Relaxed structures from a DFT study of interstitial H at the intrinsic stacking fault on (111) in AlSb (F-43m)

They can include metastable forms and reference structures, such as a clean host or a free molecule. Learned potentials proposed many of the starting structures, and made any amorphous part.

A guest at one site (Al96HSb96, charge +1), relaxed in r2SCAN:
193
Lattice="13.1053 -7.5663 0 0 15.1326 0 0 0 28.5665" pbc="T T T"
Sb 10.911 -3.777 2.641
Sb 0.007 0.003 2.647
Sb 2.186 11.336 2.641
Sb 6.553 -3.781 2.655
Sb 4.374 -0.001 2.653
Sb 8.746 -0.002 2.667
Sb 2.187 3.787 2.653
Sb 6.557 3.784 2.657
Sb 10.928 3.785 2.652
Sb 0.003 7.564 2.655
Sb 4.373 7.573 2.667
Sb 8.743 7.57 2.651
Al 8.737 -5.042 3.547
Al 13.096 -5.033 3.521
Al 4.372 2.523 3.542
Al 8.746 2.526 3.544
Al 6.562 6.31 3.544
Al 10.93 6.31 3.537
Al 0.003 10.086 3.547
Al 2.19 13.856 3.52
Al 6.559 -1.261 3.552
Al 10.934 -1.266 3.563
Al 2.188 6.309 3.552
Al 4.372 10.101 3.563
Sb 8.734 -5.039 6.222
Sb 13.079 -5.014 6.185
Sb 6.552 -1.268 6.225
Sb 10.947 -1.276 6.242
Sb 4.365 2.519 6.216
Sb 8.747 2.528 6.217
Sb 2.18 6.306 6.225
Sb 6.564 6.31 6.217
Sb 10.933 6.311 6.21
Sb 0.004 10.081 6.222
Sb 4.369 10.116 6.241
Sb 2.198 13.832 6.185
Al 2.147 1.238 6.992
Al 10.921 -6.301 7.108
Al 8.747 -2.515 7.123
Al 6.562 1.26 7.093
Al 10.926 1.25 7.117
Al 4.373 5.051 7.094
Al 8.753 5.052 7.11
Al 2.196 8.831 7.123
Al 6.547 8.835 7.117
Al 0.004 12.607 7.108
Al 4.377 -2.499 7.206
Al 0.025 5.039 7.206
Sb 1.983 1.144 9.621
Sb 10.889 -6.275 9.783
Sb 8.764 -2.539 9.794
Sb 10.939 1.221 9.789
Sb 6.614 1.303 9.755
Sb 4.437 5.073 9.755
Sb 8.804 5.082 9.78
Sb 2.184 8.857 9.794
Sb 6.528 8.861 9.788
Sb 0.011 12.566 9.783
Sb 4.381 -2.279 9.866
Sb 0.217 4.932 9.866
Al 6.502 -3.72 10.664
Al 11.013 -3.743 10.67
Al 8.744 -0.022 10.691
Al 10.943 3.745 10.688
Al 6.624 3.823 10.655
Al 0.03 7.491 10.664
Al 13 7.504 10.698
Al 4.354 7.582 10.691
Al 8.716 7.603 10.689
Al 2.266 11.408 10.67
Al 4.28 0.64 10.86
Al 2.68 3.395 10.854
H 4.086 2.363 11.392
Sb 6.553 3.782 13.344
Sb 10.916 -3.786 13.358
Sb 0.005 0.002 13.378
Sb 4.356 -0.003 13.434
Sb 8.728 0 13.373
Sb 2.176 3.771 13.433
Sb 10.922 3.779 13.37
Sb 0 7.567 13.353
Sb 4.365 7.556 13.372
Sb 8.735 7.567 13.37
Sb 2.18 11.345 13.357
Sb 6.554 11.347 13.353
Al 10.924 -6.303 14.278
Al 8.736 -2.524 14.274
Al 13.088 -2.513 14.277
Al 2.184 1.259 14.348
Al 6.551 1.272 14.292
Al 10.924 1.257 14.273
Al 4.378 5.035 14.291
Al 8.734 5.041 14.271
Al 2.184 8.826 14.274
Al 6.551 8.83 14.273
Al 0.004 12.61 14.278
Al 4.369 12.588 14.276
Sb 8.733 -2.526 16.956
Sb 13.102 -2.525 16.959
Sb 2.165 1.249 17.012
Sb 6.553 1.264 16.97
Sb 10.917 1.255 16.955
Sb 4.372 5.041 16.97
Sb 8.735 5.042 16.954
Sb 13.1 5.038 16.96
Sb 2.18 8.825 16.955
Sb 6.546 8.826 16.955
Sb 10.914 8.825 16.959
Sb 4.365 12.608 16.958
Al 10.916 -3.787 17.86
Al 4.368 -0.005 17.869
Al 8.734 -0.006 17.861
Al 13.1 -0.004 17.859
Al 2.181 3.784 17.869
Al 6.554 3.783 17.871
Al 10.915 3.776 17.856
Al 4.362 7.565 17.861
Al 8.728 7.563 17.856
Al 13.084 7.553 17.88
Al 2.18 11.346 17.86
Al 6.547 11.346 17.859
Sb 10.919 -3.785 20.529
Sb 4.369 -0.003 20.536
Sb 8.737 -0.003 20.53
Sb 2.183 3.784 20.536
Sb 6.553 3.783 20.537
Sb 10.918 3.78 20.527
Sb -0.001 7.565 20.528
Sb 4.366 7.566 20.53
Sb 8.733 7.564 20.527
Sb 13.096 7.56 20.545
Sb 2.182 11.347 20.529
Sb 6.551 11.348 20.528
Al 13.103 -5.046 21.425
Al 6.554 -1.264 21.425
Al 10.921 -1.264 21.423
Al 4.368 2.521 21.427
Al 8.737 2.518 21.425
Al 13.103 2.52 21.422
Al 2.183 6.306 21.425
Al 6.55 6.306 21.425
Al 10.912 6.299 21.428
Al 4.367 10.088 21.423
Al 8.735 10.086 21.422
Al 2.183 13.869 21.424
Sb 6.552 -1.262 24.095
Sb 10.921 -1.263 24.094
Sb -0.001 2.521 24.095
Sb 4.37 2.522 24.098
Sb 8.737 2.52 24.096
Sb 2.184 6.303 24.095
Sb 6.552 6.305 24.096
Sb 10.916 6.302 24.097
Sb -0.001 10.086 24.093
Sb 4.368 10.088 24.094
Sb 8.735 10.088 24.093
Sb 2.184 13.87 24.095
Al 4.369 -2.523 24.985
Al 8.737 -2.522 24.983
Al 2.186 1.261 24.985
Al 6.555 1.26 24.988
Al 10.922 1.259 24.986
Al 0.001 5.044 24.985
Al 4.37 5.046 24.988
Al 8.735 5.042 24.988
Al 2.185 8.826 24.983
Al 6.552 8.828 24.986
Al 10.92 8.826 24.982
Al -0.001 12.609 24.982
Sb 10.922 -6.305 27.654
Sb 4.369 -2.523 27.657
Sb 8.733 -2.519 27.654
Sb 2.188 1.262 27.657
Sb 6.558 1.26 27.661
Sb 10.923 1.26 27.659
Sb 0.001 5.043 27.657
Sb 4.371 5.047 27.661
Sb 8.738 5.044 27.66
Sb 2.186 8.821 27.654
Sb 6.553 8.828 27.659
Sb 0.001 12.61 27.654
Al 6.554 -3.782 28.548
Al 10.918 -3.78 28.537
Al 0.003 0.001 28.541
Al 4.374 0.001 28.546
Al 2.188 3.786 28.546
Al 6.555 3.784 28.55
Al 10.925 3.784 28.545
Al 0.002 7.565 28.548
Al 8.74 7.568 28.545
Al 2.186 11.344 28.537
Al 8.743 -0.001 28.556
Al 4.372 7.57 28.556

A guest at one site (Al96HSb96, charge +1), relaxed in r2SCAN:
193
Lattice="13.1053 -7.5663 0 0 15.1326 0 0 0 28.5665" pbc="T T T"
Sb 6.551 -3.783 2.656
Sb 10.92 -3.784 2.658
Sb -0.001 0 2.657
Sb 4.368 0 2.657
Sb 8.737 -0.001 2.658
Sb 2.184 3.782 2.657
Sb 6.552 3.782 2.658
Sb 10.921 3.783 2.656
Sb -0.001 7.564 2.657
Sb 4.368 7.564 2.658
Sb 8.735 7.565 2.658
Sb 2.183 11.35 2.66
Al 2.184 -1.26 3.545
Al 6.552 -1.261 3.544
Al 10.921 -1.263 3.546
Al 0 2.522 3.545
Al 4.367 2.522 3.545
Al 8.737 2.522 3.543
Al 2.184 6.303 3.546
Al 6.551 6.304 3.546
Al 10.92 6.305 3.544
Al -0.001 10.086 3.542
Al 4.368 10.086 3.542
Al 8.735 10.088 3.543
Sb 13.104 -5.047 6.22
Sb 6.552 -1.264 6.219
Sb 10.922 -1.266 6.222
Sb 4.367 2.519 6.22
Sb 8.738 2.52 6.217
Sb 13.104 2.516 6.216
Sb 2.183 6.301 6.221
Sb 6.55 6.3 6.222
Sb 10.919 6.302 6.219
Sb 4.367 10.082 6.216
Sb 8.733 10.086 6.217
Sb 2.183 13.869 6.22
Al 8.736 -2.526 7.105
Al 2.183 1.259 7.105
Al 6.554 1.259 7.1
Al 10.92 1.257 7.104
Al 0.001 5.039 7.109
Al 4.365 5.039 7.109
Al 8.735 5.041 7.105
Al 13.103 5.038 7.098
Al 2.183 8.824 7.103
Al 6.551 8.823 7.104
Al 10.917 8.826 7.1
Al 4.368 12.604 7.098
Sb 8.736 -2.527 9.781
Sb 2.182 1.251 9.784
Sb 6.557 1.26 9.775
Sb 10.919 1.254 9.78
Sb 0.001 5.038 9.789
Sb 4.364 5.038 9.788
Sb 8.734 5.039 9.781
Sb 13.101 5.03 9.772
Sb 2.182 8.823 9.779
Sb 6.551 8.82 9.78
Sb 10.913 8.826 9.775
Sb 4.369 12.596 9.772
Al 4.377 -0.014 10.646
Al 13.093 7.552 10.646
Al 10.92 -3.787 10.674
Al 8.736 -0.006 10.672
Al 2.182 3.772 10.681
Al 6.551 3.78 10.674
Al 10.916 3.775 10.67
Al -0.001 7.563 10.672
Al 4.366 7.563 10.672
Al 8.734 7.56 10.672
Al 2.182 11.344 10.669
Al 6.554 11.342 10.67
Sb 4.395 -0.027 13.333
Sb 13.074 7.539 13.333
Sb 10.917 -3.785 13.366
Sb 8.735 -0.007 13.362
Sb 2.182 3.777 13.387
Sb 6.553 3.781 13.366
Sb 10.912 3.772 13.359
Sb 0 7.568 13.361
Sb 4.364 7.568 13.361
Sb 8.733 7.56 13.362
Sb 2.182 11.344 13.36
Sb 6.557 11.338 13.359
Al 2.181 1.215 14.131
Al 13.097 -2.517 14.25
Al 4.372 5.049 14.25
Al 8.732 -2.525 14.264
Al 6.555 1.259 14.255
Al 10.916 1.254 14.262
Al 8.737 5.041 14.264
Al 13.096 5.025 14.252
Al 2.182 8.826 14.264
Al 6.552 8.821 14.262
Al 10.913 8.825 14.254
Al 4.373 12.591 14.251
Sb 2.182 0.858 16.824
Sb 10.907 -6.295 16.944
Sb 13.045 -2.473 16.941
Sb 6.563 1.271 16.944
Sb 10.904 1.271 16.948
Sb 13.093 5.005 16.943
Sb 4.427 5.094 16.941
Sb 6.566 8.837 16.949
Sb 4.377 12.571 16.943
Sb 8.737 -2.516 16.952
Sb 8.734 5.051 16.952
Sb 2.182 8.829 16.952
H 2.182 2.535 17.381
Al 6.572 -3.789 17.863
Al 10.901 -3.786 17.876
Al 4.474 -0.074 17.896
Al 8.739 -0.001 17.861
Al 13.088 0.046 17.865
Al 6.571 3.781 17.876
Al 10.9 3.777 17.862
Al 12.996 7.493 17.896
Al 4.382 7.613 17.866
Al 8.732 7.566 17.861
Al 2.183 11.342 17.864
Al 2.183 4.209 18.001
Sb 6.55 -3.775 20.532
Sb 10.907 -3.771 20.539
Sb 8.735 0.008 20.53
Sb 13.1 0.011 20.534
Sb 6.564 3.795 20.539
Sb 10.921 3.791 20.532
Sb 4.371 7.578 20.535
Sb 8.737 7.575 20.53
Sb 2.183 11.35 20.531
Sb 13.104 -7.564 20.551
Sb 4.368 0.003 20.55
Sb 2.183 3.802 20.602
Al 8.728 -5.04 21.433
Al 13.077 -5.037 21.432
Al 6.562 -1.258 21.436
Al 10.917 -1.248 21.431
Al 4.395 2.529 21.433
Al 8.744 2.526 21.433
Al 13.102 2.532 21.432
Al 6.555 6.318 21.431
Al 10.91 6.308 21.436
Al 4.37 10.098 21.432
Al 2.183 13.864 21.432
Al 2.183 6.348 21.457
Sb 8.735 -5.04 24.101
Sb 2.184 -1.258 24.1
Sb 6.553 -1.256 24.103
Sb 10.919 -1.255 24.1
Sb -0.001 2.526 24.1
Sb 4.369 2.527 24.101
Sb 8.738 2.527 24.101
Sb 13.104 2.528 24.101
Sb 2.183 6.319 24.119
Sb 6.553 6.311 24.1
Sb 10.919 6.31 24.103
Sb 4.369 10.095 24.101
Al 10.918 -6.301 24.993
Al 4.369 -2.518 24.993
Al 8.737 -2.518 24.993
Al 13.101 -2.516 24.992
Al 2.184 1.264 24.989
Al 6.555 1.265 24.993
Al 10.921 1.266 24.994
Al 8.735 5.048 24.993
Al 13.103 5.049 24.993
Al 4.371 5.05 24.992
Al 2.184 8.843 25
Al 6.551 8.832 24.994
Sb 10.92 -6.303 27.663
Sb 4.368 -2.519 27.663
Sb 8.737 -2.52 27.663
Sb 13.104 -2.521 27.662
Sb 2.184 1.263 27.66
Sb 6.552 1.263 27.663
Sb 10.921 1.263 27.663
Sb 4.368 5.046 27.662
Sb 8.736 5.046 27.663
Sb 2.184 8.832 27.669
Sb 6.552 8.829 27.663
Sb 0 12.614 27.663
Al 6.552 -3.781 28.551
Al 10.92 -3.781 28.553
Al -0.001 0.003 28.551
Al 4.368 0.003 28.551
Al 8.737 0.002 28.552
Al 2.184 3.785 28.55
Al 6.552 3.785 28.553
Al 10.921 3.785 28.551
Al -0.001 7.568 28.552
Al 4.368 7.568 28.552
Al 8.736 7.568 28.552
Al 2.184 11.354 28.555

A guest at one site (Al96HSb96, charge +1), relaxed in r2SCAN:
193
Lattice="13.1053 -7.5663 0 0 15.1326 0 0 0 28.5665" pbc="T T T"
Al 4.297 -0.099 0.047
Al 8.808 -0.097 0.048
Sb 6.552 3.753 2.404
Sb 10.926 -3.812 2.662
Sb 4.351 -0.028 2.705
Sb 8.755 -0.028 2.706
Sb 2.193 3.754 2.665
Sb 10.912 3.755 2.665
Sb 0.001 7.541 2.663
Sb 4.377 7.532 2.659
Sb 8.727 7.533 2.659
Sb 2.179 11.321 2.661
Sb 6.552 11.319 2.661
Sb -0.001 15.107 2.663
Al 4.436 2.541 3.499
Al 8.67 2.542 3.498
Al 6.553 6.207 3.497
Al 2.187 6.281 3.545
Al 10.918 6.282 3.545
Al 4.366 10.06 3.548
Al 8.74 10.061 3.549
Al 6.553 -1.287 3.554
Al 10.934 -1.292 3.574
Al 0.008 2.499 3.554
Al 13.097 2.499 3.553
Al 2.172 13.84 3.573
Sb 6.553 -1.281 6.228
Sb 10.929 -1.286 6.242
Sb 0.003 2.502 6.227
Sb 4.379 2.509 6.187
Sb 8.726 2.509 6.187
Sb 13.103 2.502 6.226
Sb 2.188 6.285 6.222
Sb 6.553 6.271 6.184
Sb 10.918 6.285 6.221
Sb 4.368 10.066 6.221
Sb 8.738 10.066 6.222
Sb 2.177 13.847 6.241
Al 8.737 -2.542 7.116
Al 2.198 1.251 7.1
Al 6.553 1.253 7.103
Al 10.908 1.251 7.1
Al 0.009 5.025 7.123
Al 4.376 5.025 7.104
Al 8.73 5.025 7.104
Al 13.096 5.025 7.122
Al 2.182 8.808 7.114
Al 6.553 8.796 7.095
Al 10.923 8.808 7.114
Al 4.369 12.591 7.116
Sb 8.737 -2.534 9.788
Sb 2.191 1.255 9.778
Sb 6.553 1.253 9.779
Sb 10.916 1.255 9.777
Sb 0.004 5.034 9.794
Sb 4.371 5.034 9.781
Sb 8.735 5.034 9.78
Sb 13.102 5.034 9.793
Sb 2.185 8.817 9.788
Sb 6.553 8.811 9.773
Sb 10.922 8.817 9.787
Sb 4.369 12.599 9.788
Al 10.922 -3.791 10.686
Al 4.37 -0.006 10.682
Al 8.734 -0.006 10.681
Al 13.1 -0.004 10.681
Al 2.189 3.776 10.686
Al 6.552 3.777 10.684
Al 10.915 3.776 10.686
Al 4.369 7.558 10.684
Al 8.735 7.558 10.683
Al 2.182 11.341 10.686
Al 6.552 11.336 10.681
Al 0.004 15.128 10.682
Sb 6.555 -3.783 13.366
Sb 10.922 -3.782 13.369
Sb 0.006 0.005 13.367
Sb 4.373 0.001 13.366
Sb 8.737 0.001 13.366
Sb 2.189 3.787 13.37
Sb 6.555 3.785 13.369
Sb 10.921 3.787 13.369
Sb -0.001 7.571 13.367
Sb 4.373 7.57 13.37
Sb 8.737 7.569 13.369
Sb 2.188 11.351 13.37
Al 10.926 -6.304 14.271
Al 4.375 -2.52 14.273
Al 8.74 -2.52 14.272
Al 2.193 1.265 14.271
Al 6.557 1.264 14.274
Al 10.922 1.265 14.271
Al 0.004 5.048 14.27
Al 4.375 5.049 14.275
Al 8.74 5.049 14.275
Al 2.188 8.829 14.272
Al 6.558 8.834 14.28
Al 0.005 12.614 14.27
Sb 10.918 -6.291 16.954
Sb 4.365 -2.507 16.956
Sb 8.732 -2.507 16.956
Sb 13.099 -2.506 16.952
Sb 2.187 1.279 16.953
Sb 6.548 1.276 16.957
Sb 10.91 1.279 16.952
Sb 4.366 5.062 16.958
Sb 8.731 5.062 16.958
Sb 13.104 5.06 16.952
Sb 2.179 8.841 16.954
Sb 6.548 8.854 16.966
Al 0.001 0.019 17.845
Al 13.093 0.02 17.844
Al 10.915 -3.767 17.854
Al 6.547 -3.75 17.876
Al 4.365 0.016 17.859
Al 8.729 0.016 17.859
Al 2.177 3.804 17.851
Al 6.547 3.801 17.859
Al 10.917 3.803 17.851
Al 4.364 7.589 17.857
Al 8.73 7.588 17.857
Al 2.179 11.365 17.854
Sb 10.918 -3.762 20.525
Sb 0.011 0.026 20.512
Sb 4.377 0.01 20.53
Sb 8.723 0.01 20.529
Sb 13.09 0.026 20.511
Sb 2.182 3.809 20.521
Sb 6.55 3.805 20.531
Sb 10.918 3.809 20.521
Sb 4.369 7.591 20.527
Sb 8.732 7.591 20.527
Sb 2.182 11.37 20.526
Sb 6.55 -3.738 20.554
Al 8.731 -5.014 21.428
Al 2.186 -1.237 21.423
Al 10.914 -1.237 21.423
Al -0.001 2.546 21.418
Al 4.363 2.538 21.408
Al 8.736 2.538 21.409
Al 13.1 2.545 21.417
Al 2.169 6.341 21.401
Al 6.55 6.332 21.433
Al 10.931 6.34 21.401
Al 4.368 10.119 21.428
Al 6.55 -1.212 21.519
Sb 8.719 -5.002 24.098
Sb 2.195 -1.259 24.095
Sb 10.908 -1.258 24.095
Sb 0.003 2.552 24.091
Sb 4.298 2.561 24.072
Sb 8.805 2.563 24.073
Sb 13.099 2.552 24.09
Sb 6.551 6.299 24.103
Sb 2.152 6.372 24.063
Sb 10.95 6.373 24.063
Sb 4.383 10.13 24.098
Sb 6.551 -1.033 24.188
Al 10.919 -6.251 24.986
Al 4.431 -2.45 24.978
Al 8.673 -2.449 24.978
Al 2.164 1.26 24.993
Al 10.939 1.261 24.993
Al -0.001 5.073 24.983
Al 4.306 5.092 24.96
Al 8.797 5.093 24.961
Al 6.551 8.837 24.982
Al 2.185 8.881 24.985
Al -0.001 12.64 24.983
Al 6.552 1.949 25.337
H 6.551 3.501 26.142
Sb 4.304 5.042 27.624
Sb 8.798 5.043 27.625
Sb 8.752 -2.585 27.652
Sb 13.096 -2.543 27.655
Sb 2.183 1.239 27.666
Sb 10.921 1.24 27.666
Sb 2.176 8.796 27.656
Sb 6.552 8.799 27.655
Sb 10.927 8.796 27.656
Sb 4.351 12.546 27.652
Sb 0.007 12.589 27.655
Sb 6.552 1.009 27.815
Al 6.552 3.677 28.035
Al 10.932 -3.823 28.556
Al 13.101 -0.026 28.557
Al 2.166 3.765 28.563
Al 10.938 3.766 28.563
Al 4.366 7.55 28.557
Al 8.739 7.55 28.557
Al 2.173 11.31 28.555
Al 6.553 11.326 28.557
Al 0.004 15.107 28.557

A guest at one site (Al96HSb96, charge +1), relaxed in r2SCAN:
193
Lattice="13.1053 -7.5663 0 0 15.1326 0 0 0 28.5665" pbc="T T T"
Sb 6.549 -3.777 2.651
Sb 10.921 -3.778 2.652
Sb 0 0.004 2.656
Sb 4.367 0.004 2.656
Sb 8.736 0.004 2.657
Sb 2.185 3.789 2.652
Sb 6.557 3.789 2.651
Sb 10.922 3.787 2.656
Sb 0.001 7.573 2.659
Sb 4.37 7.57 2.657
Sb 8.739 7.57 2.656
Sb 2.184 11.353 2.656
Al 8.734 -5.037 3.531
Al 2.183 -1.258 3.542
Al 6.551 -1.256 3.541
Al 10.921 -1.256 3.541
Al 0.001 2.528 3.535
Al 4.372 2.529 3.531
Al 8.738 2.526 3.541
Al 2.185 6.31 3.541
Al 6.555 6.31 3.541
Al 10.923 6.308 3.542
Al 0.001 10.096 3.546
Al 4.369 10.093 3.541
Sb 8.728 -5.03 6.206
Sb 2.186 -1.255 6.221
Sb 6.55 -1.253 6.218
Sb 10.921 -1.255 6.218
Sb 0 2.532 6.212
Sb 4.378 2.536 6.206
Sb 8.738 2.528 6.219
Sb 2.185 6.312 6.218
Sb 6.556 6.313 6.218
Sb 10.92 6.312 6.221
Sb 0 10.1 6.227
Sb 4.368 10.094 6.219
Al 10.912 -6.29 7.077
Al 4.37 -2.518 7.105
Al 8.735 -2.513 7.101
Al 2.195 1.277 7.077
Al 6.553 1.268 7.103
Al 10.922 1.266 7.103
Al 8.737 5.049 7.105
Al 0.001 5.053 7.102
Al 4.371 5.054 7.101
Al 2.185 8.833 7.103
Al 6.553 8.835 7.103
Al 0.001 12.624 7.113
Sb 10.893 -6.277 9.752
Sb 4.371 -2.519 9.785
Sb 8.73 -2.51 9.778
Sb 2.213 1.289 9.752
Sb 6.553 1.27 9.781
Sb 10.923 1.26 9.781
Sb 8.735 5.048 9.785
Sb 0 5.053 9.78
Sb 4.376 5.056 9.778
Sb 2.183 8.826 9.781
Sb 6.553 8.836 9.781
Sb 0 12.617 9.807
Al 0.001 0.046 10.551
Al 6.555 -3.778 10.683
Al 10.915 -3.762 10.668
Al 4.374 0.003 10.671
Al 8.734 0.008 10.677
Al 2.191 3.804 10.668
Al 6.551 3.788 10.683
Al 10.915 3.779 10.666
Al 0.001 7.57 10.682
Al 4.373 7.574 10.677
Al 8.733 7.57 10.671
Al 2.191 11.345 10.666
Sb 0 0.411 13.247
Sb 10.91 -3.74 13.359
Sb 4.381 -0.011 13.361
Sb 8.72 -0.007 13.365
Sb 10.861 3.735 13.358
Sb 2.195 3.826 13.36
Sb 6.555 3.779 13.371
Sb 0 7.567 13.371
Sb 4.386 7.559 13.365
Sb 8.725 7.555 13.361
Sb 2.244 11.302 13.358
Sb 6.55 11.346 13.371
H 0 13.863 13.802
Al 10.811 -6.227 14.317
Al 4.386 -2.519 14.305
Al 8.715 -2.513 14.285
Al 10.903 1.217 14.288
Al 2.295 1.339 14.317
Al 6.555 1.263 14.284
Al 8.72 5.047 14.305
Al 0 5.054 14.288
Al 4.39 5.054 14.285
Al 2.202 8.783 14.288
Al 6.55 8.83 14.284
Al 0 12.188 14.42
Sb 8.735 -2.528 16.965
Sb 10.918 1.246 16.968
Sb 2.196 1.262 16.981
Sb 6.555 1.257 16.965
Sb 0.001 5.04 16.967
Sb 4.372 5.038 16.965
Sb 8.735 5.04 16.979
Sb 2.188 8.812 16.969
Sb 6.551 8.823 16.965
Sb 10.91 8.828 16.981
Sb 0.001 12.58 17.033
Sb 4.371 12.606 16.979
Al 0.001 0.009 17.848
Al 10.921 -3.776 17.87
Al 4.382 -0.006 17.875
Al 8.733 -0.01 17.868
Al 2.186 3.791 17.87
Al 6.55 3.775 17.869
Al 10.897 3.756 17.889
Al 0.001 7.56 17.869
Al 4.374 7.557 17.868
Al 8.725 7.561 17.875
Al 2.21 11.322 17.889
Al 6.557 11.341 17.869
Sb 10.921 -3.786 20.537
Sb 4.371 -0.003 20.54
Sb 8.736 -0.006 20.536
Sb 2.185 3.78 20.537
Sb 6.553 3.778 20.537
Sb 0 7.56 20.536
Sb 4.37 7.56 20.536
Sb 8.735 7.563 20.54
Sb 6.554 11.344 20.537
Sb 0 15.124 20.52
Sb 10.916 3.772 20.551
Sb 2.19 11.339 20.551
Al 6.554 -1.267 21.43
Al 10.921 -1.264 21.429
Al 0.001 2.516 21.42
Al 4.369 2.52 21.43
Al 8.73 2.512 21.435
Al 2.185 6.302 21.429
Al 6.552 6.299 21.43
Al 10.92 6.301 21.424
Al 0.001 10.079 21.433
Al 4.376 10.079 21.435
Al 8.737 10.086 21.43
Al 2.186 13.867 21.424
Sb 8.738 -5.046 24.1
Sb 6.552 -1.263 24.1
Sb 10.921 -1.263 24.099
Sb 0 2.518 24.092
Sb 4.368 2.521 24.1
Sb 8.736 2.518 24.104
Sb 2.185 6.303 24.099
Sb 6.554 6.303 24.1
Sb 10.924 6.304 24.095
Sb 0.001 10.085 24.102
Sb 4.371 10.084 24.104
Sb 2.183 13.871 24.095
Al 10.922 -6.307 24.986
Al 8.737 -2.523 24.988
Al 2.184 1.26 24.986
Al 6.551 1.258 24.991
Al 10.921 1.258 24.99
Al 0.001 5.042 24.984
Al 4.369 5.043 24.988
Al 8.739 5.043 24.985
Al 2.185 8.824 24.99
Al 6.555 8.825 24.991
Al 0.001 12.609 24.987
Al 4.367 12.609 24.985
Sb 10.922 -6.304 27.659
Sb 4.366 -2.52 27.658
Sb 8.737 -2.52 27.66
Sb 2.184 1.262 27.659
Sb 6.552 1.262 27.662
Sb 10.921 1.261 27.662
Sb 0 5.046 27.658
Sb 4.37 5.046 27.66
Sb 8.74 5.046 27.658
Sb 2.185 8.828 27.662
Sb 6.554 8.828 27.662
Sb 0 12.612 27.659
Al 6.551 -3.78 28.544
Al 10.922 -3.781 28.544
Al 0.001 0.001 28.547
Al 4.367 0.001 28.547
Al 8.737 0.001 28.549
Al 2.185 3.785 28.544
Al 6.555 3.786 28.544
Al 10.922 3.784 28.547
Al 0.001 7.568 28.549
Al 4.37 7.568 28.549
Al 8.739 7.567 28.547
Al 2.184 11.351 28.547
